Relaxed structures: R-3c AlF3(10-14) on F-43m CdS(110)

3 cells of AlF3(10-14) on 4 of CdS(110), with [3-2-1-1] along [1-10]; the film is strained by −0.2% and −2.3% in the plane and −0.1% along its normal. The learned potential PET-MAD placed the film on the substrate, for up to three pairs of terminations. DFT then relaxed up to 6 Å on each side of the interface, with the rest of the substrate held and the rest of the film rigid, and the same atoms of each slab alone.

The interface (48 Al, 44 Cd, 144 F and 44 S atoms), relaxed in r2SCAN+rVV10:
280
Lattice="8.2902 0 0 0 11.7241 0 0 0 56" pbc="T T F"
S 2.08 1.59 6.944
S 6.225 1.59 6.944
S 2.08 7.452 6.944
S 6.225 7.452 6.944
Cd 0.007 0.443 7.593
Cd 4.152 0.443 7.593
Cd 0.007 6.305 7.593
Cd 4.152 6.305 7.593
Cd 2.078 2.964 9.041
Cd 6.223 2.964 9.041
Cd 2.078 8.827 9.041
Cd 6.223 8.827 9.041
S 0.005 4.418 9.21
S 4.151 4.418 9.21
S 0.005 10.28 9.21
S 4.151 10.28 9.21
S 2.076 1.511 11.182
S 6.221 1.511 11.182
S 2.076 7.373 11.182
S 6.221 7.373 11.182
Cd 0.003 0.048 11.276
Cd 4.149 0.048 11.276
Cd 0.003 5.91 11.276
Cd 4.149 5.91 11.276
Cd 2.072 2.931 13.286
Cd 6.218 2.931 13.286
S 0 4.396 13.286
S 4.145 4.396 13.286
Cd 2.072 8.793 13.286
Cd 6.218 8.793 13.286
S 0 10.258 13.286
S 4.145 10.258 13.286
Cd 0 0 15.358
Cd 4.145 0 15.358
S 2.072 1.466 15.358
S 6.218 1.466 15.358
Cd 0 5.862 15.358
Cd 4.145 5.862 15.358
S 2.072 7.327 15.358
S 6.218 7.327 15.358
Cd 2.072 2.931 17.431
Cd 6.218 2.931 17.431
S 0 4.396 17.431
S 4.145 4.396 17.431
Cd 2.072 8.793 17.431
Cd 6.218 8.793 17.431
S 0 10.258 17.431
S 4.145 10.258 17.431
Cd 0 0 19.504
Cd 4.145 0 19.504
S 2.072 1.466 19.504
S 6.218 1.466 19.504
Cd 0 5.862 19.504
Cd 4.145 5.862 19.504
S 2.072 7.327 19.504
S 6.218 7.327 19.504
Cd 2.072 2.931 21.576
Cd 6.218 2.931 21.576
S 0 4.396 21.576
S 4.145 4.396 21.576
Cd 2.072 8.793 21.576
Cd 6.218 8.793 21.576
S 0 10.258 21.576
S 4.145 10.258 21.576
Cd 4.092 0.148 23.513
Cd 0.007 0.178 23.515
Cd 0.007 5.847 23.636
Cd 4.184 5.832 23.617
S 2.099 7.279 23.643
S 6.189 1.566 23.734
S 6.234 7.322 23.66
S 2.061 1.628 23.769
S 0.06 10.22 25.413
S 4.067 10.205 25.435
Cd 6.227 8.954 25.634
S 0.004 4.416 25.734
S 4.165 4.436 25.729
Cd 2.027 8.712 25.741
Cd 6.244 2.959 25.959
Cd 2.086 2.98 26.069
Cd 4.275 0.16 27.229
Cd 4.034 6.471 27.252
Cd 0.373 11.578 27.443
Cd 8.16 6.071 27.607
S 6.518 1.107 27.742
S 6.118 7.679 27.829
S 2.222 1.362 28.046
S 1.864 7.615 28.02
F 3.684 4.822 28.711
F 0.804 4.123 28.757
F 3.907 10.197 28.821
F 8.165 9.865 28.942
F 6.809 5.461 29.475
F 4.878 2.426 29.597
Al 6.17 1.456 30.135
F 7.508 2.663 30.106
Al 0.805 9.036 30.114
F 4.599 6.539 30.238
Al 6.348 6.981 30.186
F 8.044 7.602 30.187
F 1.908 10.457 30.166
F 5.216 11.655 30.237
Al 0.819 3.361 30.271
Al 3.587 10.99 30.289
Al 3.698 4.996 30.374
F 2.551 3.662 30.487
F 7.47 0.356 31.057
F 5.856 8.493 31.109
F 3.087 0.717 31.166
F 1.996 8.155 31.154
F 4.92 4.282 31.341
F 0.343 4.716 31.273
F 2.731 5.799 31.636
F 8.286 9.698 31.597
F 1.097 2.226 31.655
F 3.899 9.989 31.687
F 6.624 6.222 31.838
F 5.688 1.854 31.866
F 6.146 10.56 32.629
Al 7.825 11.143 32.583
Al 2.315 1.348 32.678
F 3.427 2.741 32.712
F 0.631 6.714 32.742
Al 2.325 7.232 32.682
F 4.04 7.707 32.681
Al 5.133 9.108 32.665
F 1.238 11.654 32.654
Al 5.144 3.261 32.785
F 6.837 3.826 32.793
Al 7.843 5.292 32.762
F 3.507 0.411 33.675
F 7.381 0.816 33.671
F 0.793 4.363 33.707
F 4.634 4.723 33.715
F 6.312 8.214 33.67
F 1.894 8.655 33.687
F 8.209 10.172 34.131
F 1.526 1.972 34.171
F 2.665 6.252 34.169
F 4.328 9.78 34.164
F 5.373 2.353 34.289
F 7.083 5.849 34.274
F 5.545 0.012 35.189
Al 6.61 1.438 35.194
F 7.678 2.862 35.196
Al 1.084 3.393 35.193
F 2.782 3.92 35.189
Al 3.847 5.346 35.194
F 4.914 6.77 35.196
Al 6.611 7.301 35.193
F 0.018 7.828 35.189
Al 1.083 9.254 35.194
F 2.151 10.678 35.196
Al 3.847 11.209 35.193
F 7.797 0.518 36.188
F 3.379 0.915 36.188
F 5.034 4.426 36.188
F 0.616 4.823 36.188
F 2.271 8.335 36.188
F 6.142 8.731 36.188
F 5.81 2.042 36.692
F 1.394 2.439 36.691
F 3.047 5.95 36.692
F 6.92 6.347 36.691
F 0.283 9.858 36.692
F 4.157 10.255 36.691
F 1.514 0.093 37.682
Al 2.579 1.519 37.687
F 3.647 2.943 37.689
Al 5.343 3.473 37.686
F 7.041 4.001 37.682
Al 8.106 5.427 37.687
F 0.883 6.851 37.689
Al 2.579 7.381 37.686
F 4.277 7.909 37.682
Al 5.342 9.335 37.687
F 6.41 10.759 37.689
Al 8.106 11.289 37.686
F 3.766 0.599 38.681
F 7.638 0.996 38.681
F 1.003 4.507 38.681
F 4.874 4.904 38.681
F 6.53 8.415 38.681
F 2.111 8.812 38.681
F 1.779 2.122 39.185
F 5.653 2.519 39.184
F 7.306 6.03 39.185
F 2.889 6.427 39.184
F 4.542 9.938 39.185
F 0.126 10.335 39.184
F 5.773 0.173 40.175
Al 6.838 1.599 40.179
F 7.905 3.023 40.182
Al 1.312 3.554 40.179
F 3.01 4.081 40.175
Al 4.074 5.507 40.179
F 5.142 6.931 40.182
Al 6.838 7.462 40.179
F 0.246 7.989 40.175
Al 1.311 9.415 40.179
F 2.379 10.839 40.182
Al 4.075 11.37 40.179
F 8.025 0.679 41.174
F 3.607 1.076 41.174
F 5.262 4.587 41.174
F 0.843 4.984 41.174
F 2.498 8.495 41.174
F 6.37 8.892 41.174
F 6.038 2.203 41.678
F 1.621 2.6 41.676
F 3.274 6.111 41.678
F 7.148 6.508 41.676
F 0.511 10.019 41.678
F 4.385 10.416 41.676
F 1.742 0.254 42.668
Al 2.807 1.68 42.672
F 3.874 3.104 42.675
Al 5.57 3.634 42.672
F 7.268 4.162 42.668
Al 0.043 5.588 42.672
F 1.111 7.012 42.675
Al 2.807 7.542 42.672
F 4.505 8.07 42.668
Al 5.57 9.496 42.672
F 6.638 10.92 42.675
Al 0.044 11.45 42.672
F 4.02 0.745 43.647
F 1.257 4.653 43.647
F 6.783 8.561 43.647
F 7.862 1.181 43.65
F 5.098 5.089 43.65
F 2.335 8.997 43.65
F 2.037 2.265 44.199
F 5.869 2.714 44.2
F 7.563 6.173 44.199
F 3.105 6.622 44.2
F 4.8 10.081 44.199
F 0.342 10.53 44.2
F 6.044 0.346 45.142
F 8.155 3.222 45.144
F 3.28 4.254 45.142
F 5.392 7.13 45.144
F 0.517 8.162 45.142
F 2.628 11.038 45.144
Al 7.074 1.801 45.168
Al 1.58 3.708 45.165
Al 4.311 5.709 45.168
Al 7.107 7.616 45.165
Al 1.547 9.617 45.168
Al 4.344 11.524 45.165
F 0.019 0.94 46.126
F 3.942 1.257 46.113
F 5.545 4.848 46.126
F 1.178 5.165 46.113
F 2.782 8.756 46.126
F 6.705 9.073 46.113
F 6.323 2.388 46.732
F 1.883 2.807 46.728
F 3.559 6.296 46.732
F 7.41 6.715 46.728
F 0.796 10.204 46.732
F 4.647 10.623 46.728
F 2.039 0.439 47.511
F 4.139 3.329 47.511
F 7.566 4.347 47.511
F 1.375 7.237 47.511
F 4.802 8.255 47.511
F 6.902 11.145 47.511
Al 3.145 1.841 47.585
Al 5.832 3.895 47.596
Al 0.382 5.748 47.585
Al 3.069 7.803 47.596
Al 5.908 9.656 47.585
Al 0.306 11.711 47.596
F 0.102 0.751 49.043
F 3.837 1.365 49.006
F 5.628 4.659 49.043
F 1.073 5.273 49.006
F 2.865 8.567 49.043
F 6.6 9.181 49.006

The strained slab of R-3c AlF3(10-14) alone (48 Al and 144 F atoms), relaxed in r2SCAN+rVV10:
192
Lattice="8.2902 0 0 0 11.7241 0 0 0 33.6" pbc="T T F"
F 1.051 2.279 6.847
F 2.859 5.634 6.786
F 3.798 10.124 6.828
F 5.473 1.825 6.907
F 6.613 6.072 6.926
F 8.222 9.692 6.913
Al 0.816 3.135 8.234
Al 3.526 5.187 8.225
Al 6.361 7.026 8.249
Al 0.726 9.132 8.244
Al 3.589 10.952 8.236
Al 6.262 1.289 8.25
F 7.377 2.679 8.288
F 2.499 3.719 8.31
F 4.626 6.604 8.286
F 8.043 7.63 8.261
F 1.852 10.511 8.296
F 5.283 11.52 8.299
F 7.531 0.32 9.101
F 3.094 0.739 9.088
F 4.779 4.22 9.088
F 0.317 4.646 9.084
F 1.991 8.146 9.079
F 5.871 8.555 9.09
F 5.493 1.847 9.737
F 1.102 2.201 9.704
F 2.724 5.796 9.684
F 6.633 6.118 9.733
F 8.252 9.679 9.729
F 3.867 10.008 9.703
Al 2.312 7.241 10.644
Al 2.341 1.33 10.65
F 3.38 2.776 10.662
Al 5.079 3.321 10.657
F 6.793 3.812 10.663
Al 7.873 5.233 10.659
F 0.62 6.685 10.665
F 4.025 7.728 10.66
Al 5.111 9.145 10.652
F 6.142 10.602 10.677
Al 7.838 11.143 10.661
F 1.258 11.64 10.669
F 3.543 0.424 11.624
F 7.387 0.863 11.622
F 0.788 4.33 11.631
F 4.623 4.757 11.63
F 6.314 8.229 11.623
F 1.85 8.671 11.625
F 1.563 1.956 12.164
F 5.396 2.386 12.18
F 7.088 5.848 12.181
F 2.644 6.291 12.162
F 4.323 9.768 12.17
F 8.165 10.199 12.175
F 5.545 0.02 13.145
Al 6.609 1.446 13.149
Al 1.083 3.401 13.149
F 2.781 3.928 13.145
Al 3.846 5.354 13.149
Al 6.61 7.309 13.149
F 0.018 7.836 13.145
Al 1.083 9.262 13.149
Al 3.846 11.217 13.149
F 7.677 2.87 13.152
F 4.914 6.778 13.152
F 2.15 10.686 13.152
F 7.797 0.526 14.144
F 3.378 0.923 14.143
F 5.033 4.434 14.144
F 0.615 4.831 14.143
F 2.27 8.342 14.144
F 6.142 8.739 14.143
F 5.809 2.05 14.647
F 1.393 2.446 14.646
F 3.046 5.958 14.647
F 6.92 6.354 14.646
F 0.283 9.866 14.647
F 4.156 10.262 14.646
F 1.513 0.1 15.638
Al 2.578 1.526 15.642
F 3.646 2.951 15.645
Al 5.342 3.481 15.642
F 7.04 4.008 15.638
Al 8.105 5.434 15.642
F 0.882 6.859 15.645
Al 2.579 7.389 15.642
F 4.277 7.916 15.638
Al 5.341 9.342 15.642
F 6.409 10.767 15.645
Al 8.105 11.297 15.642
F 3.765 0.607 16.637
F 7.637 1.004 16.636
F 1.002 4.515 16.637
F 4.874 4.912 16.636
F 6.529 8.423 16.637
F 2.11 8.82 16.636
F 1.778 2.13 17.14
F 5.652 2.527 17.139
F 7.305 6.038 17.14
F 2.889 6.435 17.139
F 4.542 9.946 17.14
F 0.125 10.343 17.139
F 5.772 0.181 18.131
Al 6.837 1.607 18.135
F 7.905 3.031 18.138
Al 1.311 3.562 18.135
F 3.009 4.089 18.131
Al 4.074 5.515 18.135
F 5.141 6.939 18.138
Al 6.838 7.47 18.135
F 0.245 7.997 18.131
Al 1.31 9.423 18.135
F 2.378 10.847 18.138
Al 4.074 11.378 18.135
F 8.024 0.687 19.13
F 3.606 1.084 19.129
F 5.261 4.595 19.13
F 0.843 4.992 19.129
F 2.498 8.503 19.13
F 6.369 8.9 19.129
F 6.037 2.211 19.633
F 1.621 2.607 19.632
F 3.274 6.119 19.633
F 7.147 6.516 19.632
F 0.51 10.027 19.633
F 4.384 10.424 19.632
F 1.741 0.261 20.624
Al 2.806 1.687 20.628
F 3.874 3.112 20.631
Al 5.57 3.642 20.628
F 7.268 4.169 20.624
Al 0.042 5.595 20.628
F 1.11 7.02 20.631
Al 2.806 7.55 20.628
F 4.504 8.077 20.624
Al 5.569 9.503 20.628
F 6.637 10.928 20.631
Al 0.043 11.458 20.628
F 4.019 0.753 21.602
F 7.861 1.189 21.606
F 1.256 4.661 21.602
F 5.098 5.097 21.606
F 6.783 8.569 21.602
F 2.334 9.005 21.606
F 2.036 2.272 22.155
F 5.868 2.721 22.156
F 7.563 6.181 22.155
F 3.105 6.63 22.156
F 4.799 10.088 22.155
F 0.341 10.537 22.156
F 6.043 0.354 23.097
Al 7.073 1.809 23.124
F 8.155 3.23 23.099
Al 1.58 3.716 23.121
F 3.28 4.262 23.097
Al 4.31 5.717 23.124
F 5.391 7.138 23.099
Al 7.106 7.624 23.121
F 0.516 8.17 23.097
Al 1.547 9.625 23.124
F 2.628 11.046 23.099
Al 4.343 11.532 23.121
F 0.018 0.948 24.081
F 3.941 1.264 24.069
F 5.545 4.856 24.081
F 1.177 5.173 24.069
F 2.781 8.764 24.081
F 6.704 9.081 24.069
F 6.322 2.396 24.687
F 1.883 2.815 24.684
F 3.559 6.304 24.687
F 7.409 6.723 24.684
F 0.795 10.212 24.687
F 4.646 10.631 24.684
F 2.038 0.447 25.466
Al 3.144 1.848 25.541
F 4.138 3.337 25.466
F 7.565 4.355 25.466
Al 0.381 5.756 25.541
F 1.375 7.245 25.466
F 4.802 8.263 25.466
Al 5.908 9.664 25.541
F 6.901 11.153 25.466
Al 5.832 3.903 25.551
Al 3.068 7.811 25.551
Al 0.305 11.719 25.551
F 0.101 0.759 26.998
F 3.836 1.373 26.962
F 5.628 4.667 26.998
F 1.073 5.281 26.962
F 2.864 8.575 26.998
F 6.599 9.189 26.962

The interface (48 Al, 44 Cd, 144 F and 44 S atoms), relaxed in r2SCAN+rVV10:
280
Lattice="8.2902 0 0 0 11.7241 0 0 0 56" pbc="T T F"
S 2.08 1.59 6.875
S 6.225 1.59 6.875
S 2.08 7.452 6.875
S 6.225 7.452 6.875
Cd 0.007 0.443 7.523
Cd 4.152 0.443 7.523
Cd 0.007 6.305 7.523
Cd 4.152 6.305 7.523
Cd 2.078 2.964 8.972
Cd 6.223 2.964 8.972
Cd 2.078 8.827 8.972
Cd 6.223 8.827 8.972
S 0.005 4.418 9.141
S 4.151 4.418 9.141
S 0.005 10.28 9.141
S 4.151 10.28 9.141
S 2.076 1.511 11.112
S 6.221 1.511 11.112
S 2.076 7.373 11.112
S 6.221 7.373 11.112
Cd 0.003 0.048 11.206
Cd 4.149 0.048 11.206
Cd 0.003 5.91 11.206
Cd 4.149 5.91 11.206
Cd 2.072 2.931 13.217
Cd 6.218 2.931 13.217
S 0 4.396 13.217
S 4.145 4.396 13.217
Cd 2.072 8.793 13.217
Cd 6.218 8.793 13.217
S 0 10.258 13.217
S 4.145 10.258 13.217
Cd 0 0 15.289
Cd 4.145 0 15.289
S 2.072 1.466 15.289
S 6.218 1.466 15.289
Cd 0 5.862 15.289
Cd 4.145 5.862 15.289
S 2.072 7.327 15.289
S 6.218 7.327 15.289
Cd 2.072 2.931 17.362
Cd 6.218 2.931 17.362
S 0 4.396 17.362
S 4.145 4.396 17.362
Cd 2.072 8.793 17.362
Cd 6.218 8.793 17.362
S 0 10.258 17.362
S 4.145 10.258 17.362
Cd 0 0 19.434
Cd 4.145 0 19.434
S 2.072 1.466 19.434
S 6.218 1.466 19.434
Cd 0 5.862 19.434
Cd 4.145 5.862 19.434
S 2.072 7.327 19.434
S 6.218 7.327 19.434
Cd 2.072 2.931 21.507
Cd 6.218 2.931 21.507
S 0 4.396 21.507
S 4.145 4.396 21.507
Cd 2.072 8.793 21.507
Cd 6.218 8.793 21.507
S 0 10.258 21.507
S 4.145 10.258 21.507
Cd 0.006 0.12 23.447
Cd 4.119 0.097 23.487
Cd 0.03 5.921 23.493
Cd 4.164 5.919 23.526
S 6.203 1.53 23.65
S 2.091 7.363 23.638
S 6.245 7.363 23.617
S 2.072 1.566 23.657
S 4.085 10.137 25.392
S 0.105 10.248 25.413
S 0.01 4.378 25.51
S 4.173 4.416 25.587
Cd 6.267 8.933 25.671
Cd 2.113 2.994 25.842
Cd 6.218 2.972 25.828
Cd 2.062 8.68 25.894
Cd 0.154 0.316 27.13
Cd 7.999 6.141 27.232
Cd 4.16 11.611 27.316
Cd 3.947 5.987 27.49
S 6.289 1.331 27.777
S 6.113 7.596 27.825
S 2.254 1.465 27.867
S 1.855 7.285 27.995
F 3.768 9.307 28.55
F 0.135 10.228 28.522
F 8.228 4.295 28.603
F 5.519 5.082 28.89
F 3.019 4.159 29.036
F 4.387 11.527 29.495
Al 3.084 8.613 29.946
F 4.604 2.248 30.03
Al 2.889 2.752 30.021
Al 5.758 6.398 30.016
F 4.102 7.105 30.001
Al 5.639 0.777 30.137
F 1.885 9.935 30.147
F 6.852 11.145 30.134
Al 0.226 4.57 30.24
F 7.518 6.059 30.152
Al 0.178 10.406 30.195
F 1.142 3.073 30.311
F 6.881 1.741 31.026
F 1.455 5.502 31.045
F 7.997 8.991 31.047
F 2.531 1.266 31.056
F 4.178 9.435 31.122
F 5.298 5.17 31.232
F 6.069 7.548 31.432
F 2.177 7.842 31.385
F 0.546 11.527 31.492
F 3.258 3.629 31.604
F 7.595 4.03 31.63
F 5.026 0.199 31.758
Al 1.734 6.509 32.541
F 0.023 7.009 32.545
Al 1.736 0.669 32.56
F 0.611 2.054 32.609
Al 7.191 2.56 32.617
F 5.494 3.072 32.64
Al 4.438 4.515 32.622
F 3.411 5.98 32.623
Al 7.197 8.396 32.561
F 6.179 9.849 32.572
Al 4.482 10.419 32.589
F 2.78 10.956 32.562
F 6.771 1.114 33.584
F 2.899 1.561 33.58
F 1.227 5.07 33.564
F 5.653 5.416 33.627
F 4.004 8.98 33.592
F 0.104 9.343 33.562
F 2.022 7.472 34.035
F 6.413 7.795 34.045
F 0.92 11.713 34.045
F 7.536 3.518 34.105
F 3.637 3.933 34.118
F 4.766 11.313 34.14
Al 5.97 0.533 35.086
F 4.905 1.959 35.082
Al 3.207 2.487 35.086
F 1.511 3.017 35.089
Al 0.443 4.441 35.086
F 7.668 5.867 35.082
Al 5.97 6.395 35.086
F 4.274 6.925 35.089
Al 3.206 8.349 35.086
F 2.142 9.775 35.082
Al 0.444 10.303 35.086
F 7.038 10.833 35.089
F 2.739 1.056 36.08
F 7.157 1.453 36.081
F 5.502 4.964 36.08
F 1.63 5.361 36.081
F 8.265 8.872 36.08
F 4.394 9.269 36.081
F 3.517 3.441 36.583
F 7.933 3.837 36.584
F 6.28 7.349 36.583
F 2.406 7.746 36.584
F 0.753 11.257 36.583
F 5.17 11.654 36.584
Al 1.939 0.453 37.579
F 0.874 1.879 37.575
Al 7.466 2.406 37.579
F 5.77 2.937 37.582
Al 4.702 4.361 37.579
F 3.637 5.787 37.575
Al 1.939 6.314 37.579
F 0.243 6.845 37.582
Al 7.465 8.269 37.579
F 6.401 9.695 37.575
Al 4.703 10.222 37.579
F 3.006 10.753 37.582
F 6.998 0.976 38.573
F 3.126 1.373 38.574
F 1.471 4.884 38.573
F 5.889 5.28 38.574
F 4.234 8.792 38.573
F 0.363 9.189 38.574
F 7.776 3.36 39.076
F 3.902 3.757 39.077
F 2.249 7.268 39.076
F 6.665 7.665 39.077
F 5.012 11.176 39.076
F 1.139 11.573 39.077
Al 6.197 0.372 40.072
F 5.133 1.798 40.067
Al 3.435 2.326 40.072
F 1.739 2.856 40.075
Al 0.671 4.28 40.072
F 7.896 5.706 40.067
Al 6.198 6.234 40.072
F 4.502 6.764 40.075
Al 3.434 8.188 40.072
F 2.369 9.614 40.067
Al 0.671 10.142 40.072
F 7.265 10.672 40.075
F 2.966 0.895 41.066
F 7.385 1.292 41.067
F 5.73 4.803 41.066
F 1.858 5.2 41.067
F 0.203 8.711 41.066
F 4.622 9.108 41.067
F 3.744 3.28 41.569
F 8.161 3.676 41.57
F 6.508 7.188 41.569
F 2.634 7.585 41.57
F 0.981 11.096 41.569
F 5.398 11.493 41.57
Al 2.166 0.292 42.565
F 1.101 1.718 42.56
Al 7.694 2.245 42.564
F 5.997 2.776 42.568
Al 4.93 4.2 42.565
F 3.865 5.626 42.56
Al 2.167 6.153 42.564
F 0.471 6.684 42.568
Al 7.693 8.108 42.565
F 6.628 9.534 42.56
Al 4.93 10.061 42.564
F 3.234 10.592 42.568
F 3.391 1.238 43.505
F 6.154 5.146 43.505
F 0.628 9.054 43.505
F 7.232 0.8 43.564
F 1.706 4.708 43.564
F 4.469 8.616 43.564
F 7.997 3.157 44.103
F 4.158 3.604 44.088
F 2.47 7.065 44.103
F 6.921 7.513 44.088
F 5.234 10.973 44.103
F 1.395 11.421 44.088
F 5.394 1.604 45.041
Al 3.695 2.155 45.037
F 1.978 2.638 45.047
F 8.158 5.512 45.041
Al 6.458 6.063 45.037
F 4.742 6.546 45.047
F 2.631 9.42 45.041
Al 0.932 9.971 45.037
F 7.505 10.454 45.047
Al 6.442 0.166 45.075
Al 0.915 4.074 45.075
Al 3.679 7.982 45.075
F 3.261 0.68 45.947
F 6.025 4.588 45.947
F 0.498 8.496 45.947
F 7.652 1.006 46.087
F 2.125 4.914 46.087
F 4.889 8.822 46.087
F 3.982 3.057 46.585
F 0.141 3.507 46.636
F 6.746 6.965 46.585
F 2.904 7.415 46.636
F 1.219 10.873 46.585
F 5.668 11.323 46.636
Al 2.499 0.106 47.434
F 1.348 1.464 47.435
F 6.216 2.505 47.365
Al 5.262 4.014 47.434
F 4.112 5.373 47.435
F 0.689 6.413 47.365
Al 8.025 7.922 47.434
F 6.875 9.281 47.435
F 3.453 10.321 47.365
Al 7.939 2.038 47.528
Al 2.413 5.946 47.528
Al 5.176 9.854 47.528
F 3.31 0.638 48.77
F 6.074 4.546 48.77
F 0.547 8.454 48.77
F 7.802 1.62 49.111
F 2.276 5.528 49.111
F 5.039 9.436 49.111

The strained slab of R-3c AlF3(10-14) alone (48 Al and 144 F atoms), relaxed in r2SCAN+rVV10:
192
Lattice="8.2902 0 0 0 11.7241 0 0 0 34.56" pbc="T T F"
F 5.96 7.5 7.246
F 0.404 11.375 7.226
F 4.852 0.15 7.316
F 3.188 3.652 7.277
F 7.572 4.01 7.333
F 2.128 7.998 7.266
Al 2.956 2.762 8.646
Al 5.72 6.656 8.64
Al 2.872 8.508 8.648
Al 0.19 10.564 8.643
Al 5.628 0.687 8.666
F 4.644 2.181 8.701
F 1.216 3.192 8.69
Al 0.089 4.575 8.657
F 7.412 6.077 8.696
F 3.991 7.115 8.7
F 1.884 10.001 8.719
F 6.746 11.023 8.712
F 2.458 1.244 9.492
F 6.902 1.663 9.503
F 5.223 5.146 9.497
F 1.366 5.549 9.499
F 7.982 9.058 9.498
F 4.137 9.478 9.5
F 4.849 0.121 10.144
F 3.23 3.691 10.12
F 7.616 4.024 10.148
F 5.999 7.597 10.11
F 2.08 7.926 10.116
F 0.476 11.509 10.109
Al 1.707 0.657 11.062
F 0.623 2.073 11.085
Al 7.198 2.559 11.072
F 5.502 3.111 11.082
Al 4.468 4.561 11.064
F 3.384 5.973 11.079
Al 1.672 6.467 11.058
F 8.267 7.017 11.074
Al 7.231 8.466 11.063
F 6.149 9.882 11.081
Al 4.436 10.376 11.068
F 2.741 10.931 11.087
F 6.733 1.119 12.029
F 2.91 1.567 12.032
F 1.215 5.033 12.034
F 5.664 5.476 12.032
F 3.978 8.936 12.033
F 0.138 9.382 12.034
F 0.933 0.028 12.58
F 7.522 3.503 12.59
F 3.689 3.946 12.588
F 2.002 7.411 12.58
F 6.446 7.848 12.581
F 4.763 11.317 12.587
Al 5.97 0.535 13.558
F 4.905 1.961 13.554
Al 3.207 2.488 13.558
F 1.511 3.019 13.561
Al 0.443 4.443 13.558
F 7.668 5.869 13.554
Al 5.97 6.396 13.558
F 4.274 6.927 13.561
Al 3.206 8.351 13.558
F 2.141 9.777 13.554
Al 0.443 10.304 13.558
F 7.038 10.835 13.561
F 2.739 1.058 14.553
F 7.157 1.455 14.553
F 5.502 4.966 14.553
F 1.63 5.363 14.553
F 8.265 8.874 14.553
F 4.394 9.271 14.553
F 3.517 3.442 15.055
F 7.933 3.839 15.056
F 6.28 7.35 15.055
F 2.406 7.747 15.056
F 0.753 11.258 15.055
F 5.17 11.655 15.056
F 0.874 1.881 16.047
F 3.637 5.788 16.047
F 6.4 9.697 16.047
Al 1.939 0.455 16.051
Al 7.466 2.408 16.051
F 5.77 2.938 16.054
Al 4.702 4.362 16.051
Al 1.939 6.316 16.051
F 0.243 6.846 16.054
Al 7.465 8.271 16.051
Al 4.702 10.224 16.051
F 3.006 10.754 16.054
F 6.997 0.977 17.045
F 3.126 1.374 17.046
F 1.471 4.885 17.045
F 5.889 5.282 17.046
F 4.234 8.793 17.045
F 0.362 9.19 17.046
F 7.776 3.362 17.548
F 3.902 3.759 17.549
F 2.249 7.27 17.548
F 6.665 7.667 17.549
F 5.012 11.178 17.548
F 1.139 11.575 17.549
Al 6.197 0.374 18.544
F 5.133 1.8 18.54
Al 3.434 2.327 18.544
F 1.738 2.858 18.547
Al 0.671 4.282 18.544
F 7.896 5.708 18.54
Al 6.198 6.235 18.544
F 4.502 6.766 18.547
Al 3.434 8.19 18.544
F 2.369 9.616 18.54
Al 0.671 10.143 18.544
F 7.265 10.674 18.547
F 2.966 0.897 19.538
F 7.385 1.294 19.539
F 5.73 4.805 19.538
F 1.858 5.202 19.539
F 0.203 8.713 19.538
F 4.621 9.11 19.539
F 3.744 3.281 20.041
F 8.161 3.678 20.042
F 6.508 7.189 20.041
F 2.634 7.586 20.042
F 0.981 11.097 20.041
F 5.397 11.494 20.042
Al 2.166 0.293 21.037
F 1.101 1.72 21.033
Al 7.693 2.247 21.037
F 5.997 2.777 21.04
Al 4.929 4.202 21.037
F 3.865 5.628 21.033
Al 2.167 6.155 21.037
F 0.471 6.685 21.04
Al 7.693 8.11 21.037
F 6.628 9.536 21.033
Al 4.93 10.063 21.037
F 3.234 10.593 21.04
F 7.232 0.801 22.036
F 3.391 1.239 21.977
F 1.705 4.709 22.036
F 6.154 5.147 21.977
F 4.469 8.617 22.036
F 0.628 9.055 21.977
F 7.997 3.159 22.576
F 4.158 3.606 22.56
F 2.47 7.067 22.576
F 6.921 7.514 22.56
F 5.234 10.975 22.576
F 1.395 11.422 22.56
Al 6.442 0.167 23.547
F 5.394 1.606 23.513
Al 3.695 2.157 23.51
F 1.978 2.64 23.519
Al 0.915 4.075 23.547
F 8.157 5.514 23.513
Al 6.458 6.065 23.51
F 4.742 6.548 23.519
Al 3.678 7.983 23.547
F 2.631 9.422 23.513
Al 0.931 9.973 23.51
F 7.505 10.456 23.519
F 3.261 0.682 24.42
F 6.025 4.59 24.42
F 0.498 8.498 24.42
F 7.652 1.008 24.559
F 2.125 4.916 24.559
F 4.889 8.824 24.559
F 3.982 3.058 25.058
F 0.141 3.509 25.108
F 6.746 6.966 25.058
F 2.904 7.417 25.108
F 1.219 10.874 25.058
F 5.668 11.325 25.108
F 6.216 2.506 25.837
F 0.689 6.414 25.837
F 3.453 10.322 25.837
Al 2.499 0.107 25.906
F 1.348 1.466 25.908
Al 5.262 4.015 25.906
F 4.112 5.374 25.908
Al 8.025 7.923 25.906
F 6.875 9.282 25.908
Al 7.939 2.04 26
Al 2.413 5.948 26
Al 5.176 9.856 26
F 3.31 0.64 27.243
F 6.073 4.548 27.243
F 0.547 8.456 27.243
F 7.802 1.622 27.583
F 2.276 5.53 27.583
F 5.039 9.438 27.583
